Relaxed structures: P4/mbm YB4(100) on P63/mcm Zr5Ge3(0001)

2 cells of YB4(100) on 1 of Zr5Ge3(0001), with [01-1] along [11-20]; the film is strained by +0.4% and −1.6% in the plane and +0.2% along its normal. The learned potential PET-MAD placed the film on the substrate, for up to three pairs of terminations. DFT then relaxed up to 6 Å on each side of the interface, with the rest of the substrate held and the rest of the film rigid, and the same atoms of each slab alone.

The interface (64 B, 15 Ge, 16 Y and 25 Zr atoms), relaxed in r2SCAN+rVV10:
120
Lattice="8.0616 0 0 -4.0308 6.9815 0 0 0 40.32" pbc="T T F"
Zr 2.023 0 6.806
Zr -1.01 1.754 6.808
Ge 1.561 2.698 6.753
Ge -2.471 4.28 6.754
Zr 3.017 5.227 6.809
Ge 0.918 6.981 6.756
Zr 4.03 2.327 7.933
Zr 0.001 4.654 7.931
Ge 3.156 0 9.453
Zr 6.038 0.002 9.521
Zr 1.011 1.754 9.518
Ge -1.579 2.736 9.453
Ge 2.452 4.249 9.455
Zr 5.04 5.232 9.516
Zr 4.033 2.328 10.878
Zr 0 4.654 10.878
Zr 2.047 0 12.286
Ge 4.935 0 12.286
Zr -1.024 1.773 12.286
Ge 1.563 2.708 12.286
Ge -2.468 4.274 12.286
Zr 3.007 5.209 12.286
Zr 4.031 2.327 13.684
Zr 0 4.654 13.684
Zr 6.051 0.057 14.951
Ge 2.457 4.304 15.034
Ge -1.569 2.762 15.141
Zr -2.972 5.23 15.056
Ge -0.853 6.974 15.136
Zr 0.988 1.691 15.151
Zr 3.859 2.436 16.545
Zr 0.138 4.578 16.66
Ge 4.932 0.054 17.489
Zr 3.297 5.542 17.638
Ge -2.412 4.215 17.73
Zr 6.91 1.765 17.898
Zr -1.826 6.969 17.908
Ge 1.449 2.7 18.155
Zr 3.798 2.602 19.67
Zr 1.494 6.05 19.92
B 3.903 5.201 20.302
B 6.095 1.683 20.365
Y -1.313 4.377 20.438
Y 0.649 0.942 20.534
B 3.273 0.124 20.956
B 1.231 3.707 21.172
B 4.699 0.934 21.372
B 2.684 4.403 21.423
B 4.381 4.014 21.605
B 6.375 0.508 21.702
B 5.204 2.593 21.652
B 3.169 6.074 21.69
B -3.216 5.666 21.907
B -1.215 2.163 21.963
B 0.203 2.987 22.316
B -1.793 6.505 22.253
B 5.529 1.423 22.93
B 3.565 4.905 22.912
Y 2.881 2.201 22.955
Y 0.859 5.697 23.031
Y -0.177 0.434 23.903
Y -2.193 3.929 23.883
B 0.499 3.149 23.997
B -1.51 6.656 23.968
B 5.241 1.264 24.616
B 3.249 4.733 24.604
B 3.814 0.428 24.966
B 1.806 3.913 24.961
B 2.151 0.834 25.222
B 1.335 2.254 25.231
B 0.137 4.326 25.228
B -0.685 5.745 25.228
B -0.334 2.672 25.511
B -2.35 6.162 25.497
B 6.291 1.861 25.856
B 4.276 5.351 25.856
Y 3.666 2.657 26.527
B 0.964 3.415 26.479
Y 1.651 6.147 26.527
B -1.052 6.906 26.479
Y 0.646 0.914 27.489
B 6.001 1.669 27.537
Y -1.369 4.405 27.489
B 3.986 5.16 27.537
B 3.269 0.111 28.16
B 1.254 3.602 28.16
B 4.707 0.933 28.511
B 2.692 4.424 28.511
B 6.379 0.504 28.786
B 5.178 2.588 28.786
B 4.363 3.995 28.786
B 3.163 6.078 28.786
B -1.22 2.16 29.049
B -3.235 5.651 29.049
B 0.207 2.987 29.425
B -1.809 6.478 29.425
B 5.554 1.417 30.009
B 3.538 4.908 30.009
Y 2.829 2.175 30.093
Y 0.814 5.665 30.093
Y -0.124 0.466 31.087
B 0.537 3.175 31.105
Y -2.139 3.956 31.087
B -1.478 6.665 31.105
B 5.271 1.262 31.699
B 3.256 4.753 31.699
B 3.84 0.427 31.998
B 1.824 3.918 31.998
B 2.172 0.846 32.397
B 1.354 2.265 32.394
B 0.157 4.337 32.397
B -0.662 5.756 32.394
B 6.336 1.87 32.791
B -0.292 2.695 32.756
B 4.321 5.361 32.791
B -2.308 6.185 32.756
B 3.128 0.018 33.571
Y 3.658 2.655 33.56
B 1.112 3.509 33.571
Y 1.643 6.145 33.56

The strained slab of P4/mbm YB4(100) alone (64 B and 16 Y atoms), relaxed in r2SCAN+rVV10:
80
Lattice="8.0616 0 0 -4.0308 6.9815 0 0 0 26.88" pbc="T T F"
B 6.139 1.777 6.846
B 4.124 5.268 6.846
Y 0.549 0.902 6.879
Y -1.467 4.393 6.879
B 3.322 0.132 7.73
B 4.73 0.964 7.684
B 1.306 3.623 7.729
B 2.714 4.455 7.683
B 6.378 0.539 8.034
B 5.18 2.608 8.037
B 4.362 4.03 8.034
B 3.165 6.098 8.037
B -1.232 2.182 8.442
B -3.247 5.673 8.442
B 0.194 3.011 8.759
B -1.822 6.501 8.759
B 5.548 1.445 9.329
B 3.533 4.936 9.329
Y 2.873 2.213 9.37
Y 0.858 5.704 9.37
Y -0.212 0.45 10.375
B 0.47 3.179 10.439
Y -2.228 3.942 10.375
B -1.545 6.67 10.439
B 5.214 1.265 11.02
B 3.199 4.756 11.02
B 3.79 0.439 11.402
B 1.774 3.93 11.402
B 2.125 0.853 11.66
B 1.31 2.275 11.664
B 0.11 4.344 11.66
B -0.706 5.765 11.664
B -0.362 2.691 11.946
B -2.378 6.181 11.946
B 6.262 1.874 12.287
B 4.246 5.365 12.287
B 0.934 3.428 12.911
B -1.082 6.919 12.911
Y 3.637 2.67 12.959
Y 1.621 6.161 12.959
Y 0.616 0.928 13.921
Y -1.399 4.418 13.921
B 5.971 1.682 13.968
B 3.956 5.173 13.968
B 3.239 0.125 14.592
B 1.224 3.616 14.592
B 4.678 0.947 14.943
B 2.662 4.437 14.943
B 6.349 0.517 15.217
B 5.148 2.601 15.218
B 4.333 4.008 15.217
B 3.133 6.092 15.218
B -1.25 2.174 15.481
B -3.265 5.665 15.481
B 0.177 3.001 15.856
B -1.838 6.491 15.856
B 5.524 1.431 16.441
B 3.509 4.922 16.441
Y 2.8 2.188 16.525
Y 0.784 5.679 16.525
Y -0.154 0.479 17.518
B 0.507 3.188 17.537
Y -2.169 3.97 17.518
B -1.508 6.679 17.537
B 5.242 1.275 18.131
B 3.226 4.766 18.131
B 3.81 0.44 18.43
B 1.794 3.931 18.43
B 2.142 0.86 18.828
B 1.324 2.278 18.826
B 0.127 4.35 18.828
B -0.691 5.769 18.826
B 6.306 1.884 19.223
B -0.322 2.708 19.187
B 4.291 5.375 19.223
B -2.338 6.199 19.187
B 3.098 0.031 20.002
Y 3.628 2.668 19.992
B 1.082 3.522 20.002
Y 1.613 6.159 19.992

The interface (64 B, 15 Ge, 16 Y and 25 Zr atoms), relaxed in r2SCAN+rVV10:
120
Lattice="8.0616 0 0 -4.0308 6.9815 0 0 0 40.96" pbc="T T F"
Zr 0.008 4.654 6.54
Ge 1.553 2.762 7.82
Ge -2.413 4.254 7.808
Ge 0.869 6.943 7.819
Zr 1.997 0.006 8.026
Zr 7.061 1.725 8.027
Zr 3.036 5.244 8.029
Zr 4.03 2.326 9.064
Zr 0 4.657 9.293
Ge 3.145 0.024 10.636
Zr 1.014 1.779 10.65
Ge 6.465 2.717 10.633
Ge 2.478 4.243 10.638
Zr -3.003 5.215 10.643
Zr 1.983 6.975 10.649
Zr 4.031 2.327 12.058
Zr 0 4.654 12.058
Zr 2.047 0 13.456
Ge 4.935 0 13.456
Zr -1.024 1.773 13.456
Ge 1.563 2.708 13.456
Ge -2.468 4.274 13.456
Zr 3.007 5.209 13.456
Zr 4.058 2.329 14.876
Zr -0.017 4.649 14.87
Ge 3.137 0.024 16.236
Zr 0.998 1.733 16.238
Ge 2.467 4.241 16.216
Zr -3.007 5.242 16.223
Zr 1.992 6.981 16.249
Ge -1.567 2.732 16.302
Zr 0.046 4.742 17.697
Zr 4.033 2.282 17.783
Ge -2.404 4.308 18.866
Zr 3.01 5.176 18.882
Zr -0.891 1.774 18.992
Ge 1.611 2.747 19.056
Ge 4.907 0.055 19.259
Zr -2.086 6.977 19.839
Zr -0.116 4.668 20.662
B 4.165 0.193 21.286
Y 4.818 3.005 21.291
B 2.174 3.938 21.293
Y 2.857 6.574 21.538
B -0.657 2.347 21.866
B -2.599 5.678 21.97
B 0.842 3.061 22.232
B -1.184 6.482 22.248
B 3.276 1.193 22.42
B 2.475 2.624 22.446
B 1.337 4.718 22.64
B 0.513 6.115 22.631
B 4.954 0.824 22.823
B 2.997 4.258 22.863
B 6.397 1.692 23.151
B 4.435 5.064 23.192
B 3.666 0.085 23.782
Y 1.012 0.846 23.794
B 1.702 3.508 23.804
Y -1.011 4.319 23.87
Y 4.006 2.569 24.775
Y 1.984 6.056 24.837
B 6.698 1.806 24.852
B 4.705 5.274 24.868
B 1.389 3.359 25.489
B -0.654 6.894 25.476
B -0.054 2.549 25.837
B -2.073 6.046 25.836
B 7.541 0.894 26.096
B 6.347 2.966 26.106
B 5.528 4.384 26.119
B 4.327 6.455 26.092
B 5.871 1.313 26.377
B 3.858 4.801 26.382
B 4.434 0.498 26.73
B 2.418 3.989 26.73
Y 1.809 1.294 27.402
B -0.894 2.052 27.354
Y -0.207 4.785 27.402
B -2.91 5.543 27.354
B 4.143 0.306 28.411
Y 4.834 3.042 28.364
B 2.128 3.797 28.411
Y 2.819 6.533 28.364
B -0.604 2.239 29.035
B -2.62 5.73 29.035
B 0.834 3.061 29.386
B -1.181 6.552 29.386
B 3.32 1.225 29.661
B 2.506 2.632 29.66
B 1.305 4.716 29.661
B 0.49 6.123 29.66
B 4.984 0.798 29.924
B 2.969 4.288 29.924
B 6.411 1.624 30.299
B 4.395 5.115 30.299
B 3.696 0.055 30.884
B 1.681 3.545 30.884
Y 0.972 0.812 30.968
Y -1.044 4.303 30.968
B 6.741 1.812 31.98
Y 4.065 2.594 31.961
B 4.726 5.303 31.98
Y 2.049 6.084 31.961
B 1.398 3.39 32.574
B -0.617 6.881 32.574
B -0.033 2.555 32.873
B -2.049 6.045 32.873
B -0.504 0.902 33.269
B -1.701 2.974 33.271
B -2.519 4.393 33.269
B -3.716 6.465 33.271
B 5.912 1.332 33.631
B 3.896 4.822 33.631
B 4.478 0.508 33.666
B 2.463 3.998 33.666
Y 1.8 1.292 34.435
B -0.745 2.146 34.445
Y -0.215 4.783 34.435
B -2.761 5.636 34.445

The interface (64 B, 15 Ge, 16 Y and 25 Zr atoms), relaxed in r2SCAN+rVV10:
120
Lattice="8.0616 0 0 -4.0308 6.9815 0 0 0 40.96" pbc="T T F"
Zr 4.03 2.328 6.608
Zr 0.001 4.653 6.608
Ge 4.882 0 7.838
Ge 1.59 2.753 7.839
Ge -2.44 4.226 7.839
Zr 2.012 0 8.149
Zr -1.006 1.746 8.15
Zr 3.022 5.234 8.147
Zr 4.031 2.327 9.364
Zr 0 4.654 9.362
Zr 6.009 0.001 10.758
Zr 1.026 1.78 10.758
Ge 6.489 2.721 10.763
Ge 2.459 4.261 10.764
Zr 5.054 5.204 10.755
Ge -0.892 6.98 10.764
Zr 4.031 2.327 12.173
Zr 0 4.654 12.173
Zr 2.047 0 13.572
Ge 4.935 0 13.572
Zr -1.024 1.773 13.572
Ge 1.563 2.708 13.572
Ge -2.468 4.274 13.572
Zr 3.007 5.209 13.572
Zr 4.021 2.325 15.017
Zr -0.017 4.625 15.006
Zr 0.959 1.711 16.234
Zr 4.984 5.187 16.31
Ge -0.92 6.958 16.304
Zr 2.012 6.934 16.398
Ge 6.449 2.719 16.457
Ge 2.418 4.18 16.512
Zr -0.021 4.748 17.882
Zr 3.99 2.106 18
Zr -2.287 6.784 18.797
Ge 1.479 2.635 18.859
Ge 5.627 4.052 19.039
Zr 7.029 1.575 19.084
Ge 0.669 6.94 19.636
Zr 2.983 4.951 19.798
B -2.936 5.608 21.131
Y -0.181 4.669 21.208
B -0.803 2.118 21.331
Y 1.864 1.42 21.417
B 4.557 0.41 21.914
B 2.392 4.054 21.943
B 5.921 1.323 22.171
B 3.872 4.829 22.154
B -2.517 4.4 22.435
B -0.501 0.915 22.521
B 6.328 2.966 22.495
B -3.707 6.496 22.48
B -2.045 6.04 22.683
B -0.048 2.571 22.828
B -0.586 6.841 23.054
B 1.403 3.389 23.158
B 4.721 5.305 23.689
B 6.725 1.819 23.767
Y 4.05 2.624 23.772
Y 2.062 6.064 23.762
B 3.7 0.059 24.775
Y 0.999 0.856 24.787
B 1.687 3.556 24.822
Y -1.008 4.319 24.759
B 6.433 1.649 25.438
B 4.43 5.127 25.394
B 5.003 0.819 25.772
B 2.994 4.311 25.771
B 3.343 1.236 26.026
B 1.328 4.731 26.044
B 0.513 6.148 26.035
B 2.531 2.657 26.051
B 0.855 3.077 26.319
B -1.16 6.561 26.304
B -0.583 2.26 26.665
B -2.599 5.751 26.665
B 4.166 0.324 27.288
Y 4.853 3.056 27.336
B 2.15 3.815 27.288
Y 2.838 6.547 27.336
Y 1.833 1.314 28.299
B -0.874 2.068 28.346
Y -0.183 4.804 28.299
B -2.889 5.559 28.346
B 4.456 0.511 28.969
B 2.44 4.002 28.969
B 5.894 1.333 29.32
B 3.879 4.824 29.32
B -0.496 0.903 29.595
B -1.697 2.987 29.595
B -2.511 4.394 29.595
B -3.712 6.478 29.595
B -0.033 2.56 29.858
B -2.048 6.051 29.858
B 1.394 3.387 30.234
B -0.622 6.877 30.234
B 6.741 1.817 30.818
B 4.725 5.308 30.818
Y 4.016 2.574 30.902
Y 2.001 6.065 30.902
B 3.74 0.083 31.914
Y 1.063 0.865 31.895
B 1.724 3.574 31.914
Y -0.952 4.356 31.895
B 6.458 1.662 32.508
B 4.443 5.152 32.508
B 5.027 0.826 32.807
B 3.011 4.317 32.807
B 3.359 1.246 33.206
B 2.541 2.664 33.203
B 1.344 4.737 33.206
B 0.525 6.155 33.203
B -0.538 2.27 33.6
B 0.895 3.094 33.565
B -2.554 5.761 33.6
B -1.121 6.585 33.565
B 4.315 0.417 34.38
Y 4.845 3.054 34.369
B 2.299 3.908 34.38
Y 2.83 6.545 34.369
